Relaxed structures: Cmcm ZrSi2(010) on Fm-3m Rb2PbCl6(100)

4 cells of ZrSi2(010) on 1 of Rb2PbCl6(100), with [001] along [011]; the film is strained by −2.1% and −2.6% in the plane and +2.1% along its normal. The learned potential PET-MAD placed the film on the substrate, for up to three pairs of terminations. DFT then relaxed up to 6 Å on each side of the interface, with the rest of the substrate held and the rest of the film rigid, and the same atoms of each slab alone.

The slab of Fm-3m Rb2PbCl6(100) alone (30 Cl, 5 Pb and 10 Rb atoms), relaxed in r2SCAN+rVV10:
45
Lattice="7.1708 0 0 0 7.1708 0 0 0 40.32" pbc="T T F"
Cl 7.168 7.163 7.377
Rb 7.162 3.581 7.917
Pb 0.002 7.164 9.937
Cl 1.781 1.792 9.972
Cl 5.391 1.794 9.98
Cl 1.781 5.362 9.975
Cl 5.391 5.365 9.984
Cl 3.583 3.583 12.539
Cl 0.008 7.168 12.479
Rb 3.591 7.167 12.496
Rb 0.004 3.58 12.581
Cl 1.794 1.794 15.08
Cl 5.377 1.794 15.08
Pb 3.585 3.585 15.08
Cl 1.794 5.377 15.08
Cl 5.377 5.377 15.08
Cl 0 0 17.618
Rb 3.585 0 17.616
Rb 0 3.585 17.616
Cl 3.585 3.585 17.614
Pb 0 0 20.151
Cl 1.791 1.791 20.151
Cl 5.379 1.791 20.151
Cl 1.791 5.379 20.151
Cl 5.379 5.379 20.151
Cl 0 0 22.684
Rb 3.585 0 22.686
Rb 0 3.585 22.686
Cl 3.585 3.585 22.688
Cl 1.794 1.794 25.221
Cl 5.377 1.794 25.221
Pb 3.585 3.585 25.221
Cl 1.794 5.377 25.221
Cl 5.377 5.377 25.221
Rb 7.166 3.584 27.72
Rb 3.587 0 27.815
Cl 7.117 0.005 27.823
Cl 3.6 3.585 27.758
Cl 1.794 1.799 30.26
Cl 1.793 5.372 30.256
Pb 0.005 0.001 30.369
Cl 5.398 1.808 30.364
Cl 5.397 5.367 30.36
Rb 0.094 3.587 32.392
Cl 0.091 7.168 32.926

The strained slab of Cmcm ZrSi2(010) alone (32 Si and 16 Zr atoms), relaxed in r2SCAN+rVV10:
48
Lattice="7.1708 0 0 0 7.1708 0 0 0 25.92" pbc="T T F"
Zr 0.344 0.262 6.55
Zr 3.93 0.262 6.549
Zr 0.344 3.851 6.55
Zr 3.93 3.851 6.55
Si 2.137 2.056 7.008
Si 5.723 2.056 7.017
Si 2.137 5.641 7.026
Si 5.723 5.642 7.036
Si 0.346 2.056 8.651
Si 3.928 2.056 8.651
Si 0.347 5.642 8.66
Si 3.928 5.642 8.66
Zr 2.137 0.265 9.589
Zr 5.723 0.264 9.588
Zr 2.137 3.848 9.589
Zr 5.723 3.849 9.588
Si 0.346 0.263 11.753
Si 3.931 0.263 11.753
Si 2.137 2.057 11.756
Si 5.722 2.057 11.756
Si 0.346 3.848 11.753
Si 3.931 3.848 11.753
Si 2.137 5.642 11.756
Si 5.722 5.642 11.756
Zr 0.344 2.055 13.918
Zr 3.929 2.055 13.918
Zr 0.344 5.641 13.918
Zr 3.929 5.641 13.918
Si 2.137 0.262 14.765
Si 5.722 0.262 14.765
Si 2.137 3.848 14.765
Si 5.722 3.848 14.765
Si 0.347 0.262 16.32
Si 3.933 0.262 16.32
Si 0.347 3.847 16.32
Si 3.933 3.847 16.32
Zr 2.139 2.056 17.106
Zr 5.724 2.056 17.106
Zr 2.139 5.641 17.106
Zr 5.724 5.641 17.106
Si 2.137 0.261 19.313
Si 5.722 0.261 19.313
Si 0.349 2.059 19.312
Si 3.935 2.059 19.312
Si 2.137 3.847 19.313
Si 5.722 3.847 19.313
Si 0.349 5.644 19.312
Si 3.935 5.644 19.312

The interface (30 Cl, 5 Pb, 10 Rb, 32 Si and 16 Zr atoms), relaxed in r2SCAN+rVV10:
93
Lattice="7.1708 0 0 0 7.1708 0 0 0 56" pbc="T T F"
Cl 7.168 7.163 7.419
Rb 7.162 3.581 7.959
Cl 1.781 1.792 10.015
Cl 5.391 1.794 10.022
Cl 1.781 5.362 10.018
Cl 5.391 5.365 10.026
Pb 0.002 7.164 9.979
Cl 0.008 7.168 12.522
Rb 3.591 7.167 12.538
Rb 0.004 3.58 12.623
Cl 3.583 3.583 12.582
Cl 1.794 1.794 15.123
Cl 5.377 1.794 15.123
Pb 3.585 3.585 15.123
Cl 1.794 5.377 15.123
Cl 5.377 5.377 15.123
Cl 0 0 17.66
Rb 3.585 0 17.658
Rb 0 3.585 17.658
Cl 3.585 3.585 17.656
Pb 0 0 20.193
Cl 1.791 1.791 20.193
Cl 5.379 1.791 20.193
Cl 1.791 5.379 20.193
Cl 5.379 5.379 20.193
Cl 0 0 22.727
Rb 3.585 0 22.729
Rb 0 3.585 22.729
Cl 3.585 3.585 22.73
Cl 1.794 1.794 25.264
Cl 5.377 1.794 25.264
Pb 3.585 3.585 25.264
Cl 1.794 5.377 25.264
Cl 5.377 5.377 25.264
Rb 7.167 3.557 27.723
Cl 7.099 7.14 27.683
Cl 3.603 3.575 27.794
Rb 3.569 7.153 27.824
Pb 7.155 7.118 30.203
Cl 1.798 1.815 30.278
Cl 1.876 5.347 30.372
Cl 5.352 5.252 30.376
Cl 5.287 1.726 30.534
Rb 0.064 3.544 32.24
Cl 0.023 7.065 33.337
Si 0.716 6.22 35.288
Si 4.316 2.629 35.534
Si 4.322 6.19 35.625
Si 0.748 2.622 35.757
Zr 6.116 0.816 36.14
Zr 2.534 0.818 36.183
Zr 2.528 4.426 36.158
Zr 6.109 4.418 36.194
Si 0.728 0.835 38.3
Si 4.315 0.835 38.297
Si 2.527 2.63 38.324
Si 6.103 2.624 38.312
Si 0.732 4.422 38.312
Si 4.308 4.412 38.319
Si 2.524 6.208 38.319
Si 6.101 6.214 38.313
Zr 0.729 2.625 40.497
Zr 4.314 2.625 40.497
Zr 0.729 6.21 40.497
Zr 4.314 6.21 40.497
Si 2.521 0.832 41.344
Si 6.107 0.832 41.344
Si 2.521 4.418 41.344
Si 6.107 4.418 41.344
Si 2.523 2.628 42.885
Si 6.108 2.628 42.885
Si 2.523 6.213 42.885
Si 6.108 6.213 42.885
Zr 0.73 0.835 43.734
Zr 4.315 0.835 43.734
Zr 0.73 4.421 43.734
Zr 4.315 4.421 43.734
Si 2.524 0.833 45.896
Si 6.109 0.833 45.896
Si 0.732 2.627 45.893
Si 4.317 2.627 45.893
Si 2.524 4.418 45.896
Si 6.109 4.418 45.896
Si 0.732 6.212 45.893
Si 4.317 6.212 45.893
Zr 2.523 2.623 48.026
Zr 6.109 2.623 48.026
Zr 2.523 6.209 48.026
Zr 6.109 6.209 48.026
Si 0.73 0.831 48.699
Si 4.316 0.831 48.699
Si 0.73 4.416 48.699
Si 4.316 4.416 48.699

The strained slab of Cmcm ZrSi2(010) alone (32 Si and 16 Zr atoms), relaxed in r2SCAN+rVV10:
48
Lattice="7.1708 0 0 0 7.1708 0 0 0 26.88" pbc="T T F"
Si 0.703 2.567 6.94
Si 4.288 2.567 6.942
Si 0.703 6.152 6.943
Si 4.288 6.152 6.939
Zr 2.496 0.774 7.505
Zr 6.081 0.774 7.505
Zr 2.496 4.36 7.505
Zr 6.081 4.36 7.505
Si 0.703 0.774 9.648
Si 4.288 0.775 9.648
Si 0.703 4.36 9.648
Si 4.288 4.36 9.648
Si 2.496 2.567 9.656
Si 6.081 2.567 9.656
Si 2.496 6.153 9.656
Si 6.082 6.153 9.656
Zr 0.704 2.568 11.827
Zr 4.289 2.568 11.827
Zr 0.704 6.153 11.827
Zr 4.289 6.153 11.827
Si 2.496 0.775 12.674
Si 6.082 0.775 12.674
Si 2.496 4.361 12.674
Si 6.082 4.361 12.674
Si 2.498 2.57 14.215
Si 6.083 2.57 14.215
Si 2.498 6.156 14.215
Si 6.083 6.156 14.215
Zr 0.705 0.778 15.064
Zr 4.29 0.778 15.064
Zr 0.705 4.363 15.064
Zr 4.29 4.363 15.064
Si 2.499 0.776 17.226
Si 6.085 0.776 17.226
Si 0.707 2.569 17.223
Si 4.292 2.569 17.223
Si 2.499 4.361 17.226
Si 6.085 4.361 17.226
Si 0.707 6.155 17.223
Si 4.292 6.155 17.223
Zr 2.499 2.566 19.356
Zr 6.084 2.566 19.356
Zr 2.499 6.152 19.356
Zr 6.084 6.152 19.356
Si 0.705 0.773 20.029
Si 4.291 0.773 20.029
Si 0.705 4.359 20.029
Si 4.291 4.359 20.029

The interface (30 Cl, 5 Pb, 10 Rb, 32 Si and 16 Zr atoms), relaxed in r2SCAN+rVV10:
93
Lattice="7.1708 0 0 0 7.1708 0 0 0 56" pbc="T T F"
Cl 7.168 7.163 7.482
Rb 7.162 3.581 8.022
Pb 0.002 7.164 10.042
Cl 1.781 1.792 10.077
Cl 5.391 1.794 10.085
Cl 1.781 5.362 10.08
Cl 5.391 5.365 10.089
Cl 3.583 3.583 12.644
Cl 0.008 7.168 12.585
Rb 3.591 7.167 12.601
Rb 0.004 3.58 12.686
Cl 1.794 1.794 15.185
Cl 5.377 1.794 15.185
Pb 3.585 3.585 15.185
Cl 1.794 5.377 15.185
Cl 5.377 5.377 15.185
Cl 0 0 17.723
Rb 3.585 0 17.721
Rb 0 3.585 17.721
Cl 3.585 3.585 17.719
Pb 0 0 20.256
Cl 1.791 1.791 20.256
Cl 5.379 1.791 20.256
Cl 1.791 5.379 20.256
Cl 5.379 5.379 20.256
Cl 0 0 22.789
Rb 3.585 0 22.791
Rb 0 3.585 22.791
Cl 3.585 3.585 22.793
Cl 1.794 1.794 25.326
Cl 5.377 1.794 25.326
Pb 3.585 3.585 25.326
Cl 1.794 5.377 25.326
Cl 5.377 5.377 25.326
Cl 0.118 0.009 27.78
Rb 0.011 3.589 27.82
Cl 3.562 3.58 27.868
Rb 3.619 7.169 27.916
Pb 0.037 7.159 30.29
Cl 5.369 1.827 30.365
Cl 5.336 5.358 30.384
Cl 1.829 5.306 30.542
Cl 1.87 1.78 30.642
Rb 7.068 3.582 32.411
Cl 6.391 7.159 33.538
Si 2.854 7.125 35.632
Si 6.428 7.087 35.658
Si 1.094 1.82 35.849
Si 2.839 3.538 35.778
Si 1.087 5.265 35.845
Si 4.582 1.809 35.859
Si 6.418 3.531 35.876
Si 4.59 5.274 35.851
Zr 1.061 7.131 37.982
Zr 4.627 7.131 38.002
Zr 1.059 3.549 38.109
Zr 4.626 3.548 38.113
Si 2.843 1.743 38.85
Si 6.431 1.744 38.854
Si 2.843 5.352 38.858
Si 6.43 5.35 38.854
Si 2.844 3.546 40.389
Si 6.429 3.546 40.389
Si 2.844 7.131 40.389
Si 6.429 7.131 40.389
Zr 1.051 1.754 41.238
Zr 4.636 1.754 41.238
Zr 1.051 5.339 41.238
Zr 4.636 5.339 41.238
Si 2.844 1.751 43.403
Si 6.429 1.751 43.403
Si 1.05 3.545 43.4
Si 4.636 3.545 43.4
Si 2.844 5.336 43.403
Si 6.429 5.336 43.403
Si 1.05 7.13 43.4
Si 4.636 7.13 43.4
Zr 2.842 3.545 45.535
Zr 6.428 3.545 45.535
Zr 2.842 7.131 45.535
Zr 6.428 7.131 45.535
Si 1.049 1.752 46.483
Si 4.635 1.752 46.483
Si 1.049 5.338 46.483
Si 4.635 5.338 46.483
Si 1.047 3.549 48.182
Si 4.632 3.549 48.182
Si 1.047 7.134 48.182
Si 4.632 7.134 48.182
Zr 2.838 1.756 48.547
Zr 6.423 1.756 48.547
Zr 2.838 5.341 48.547
Zr 6.423 5.341 48.547

The strained slab of Cmcm ZrSi2(010) alone (32 Si and 16 Zr atoms), relaxed in r2SCAN+rVV10:
48
Lattice="7.1708 0 0 0 7.1708 0 0 0 25.92" pbc="T T F"
Si 1.061 1.756 6.537
Si 4.646 1.756 6.537
Si 1.061 5.341 6.537
Si 4.646 5.341 6.537
Si 2.853 3.549 6.584
Si 6.439 3.549 6.584
Si 2.853 7.134 6.584
Si 6.439 7.134 6.584
Zr 1.06 3.548 8.852
Zr 4.646 3.548 8.852
Zr 1.06 7.133 8.852
Zr 4.646 7.133 8.852
Si 2.853 1.755 9.603
Si 6.438 1.755 9.603
Si 2.853 5.34 9.603
Si 6.438 5.34 9.603
Si 2.853 3.547 11.155
Si 6.439 3.547 11.155
Si 2.853 7.133 11.155
Si 6.439 7.133 11.155
Zr 1.06 1.755 12.003
Zr 4.646 1.755 12.003
Zr 1.06 5.341 12.003
Zr 4.646 5.341 12.003
Si 2.854 1.752 14.168
Si 6.439 1.752 14.168
Si 1.06 3.547 14.165
Si 4.645 3.547 14.165
Si 2.854 5.338 14.168
Si 6.439 5.338 14.168
Si 1.06 7.132 14.165
Si 4.645 7.132 14.165
Zr 2.852 3.547 16.3
Zr 6.437 3.547 16.3
Zr 2.852 7.132 16.3
Zr 6.437 7.132 16.3
Si 1.059 1.754 17.249
Si 4.644 1.754 17.249
Si 1.059 5.34 17.249
Si 4.644 5.34 17.249
Si 1.056 3.55 18.948
Si 4.642 3.55 18.948
Si 1.056 7.136 18.948
Si 4.642 7.136 18.948
Zr 2.847 1.757 19.313
Zr 6.433 1.757 19.313
Zr 2.847 5.343 19.313
Zr 6.433 5.343 19.313
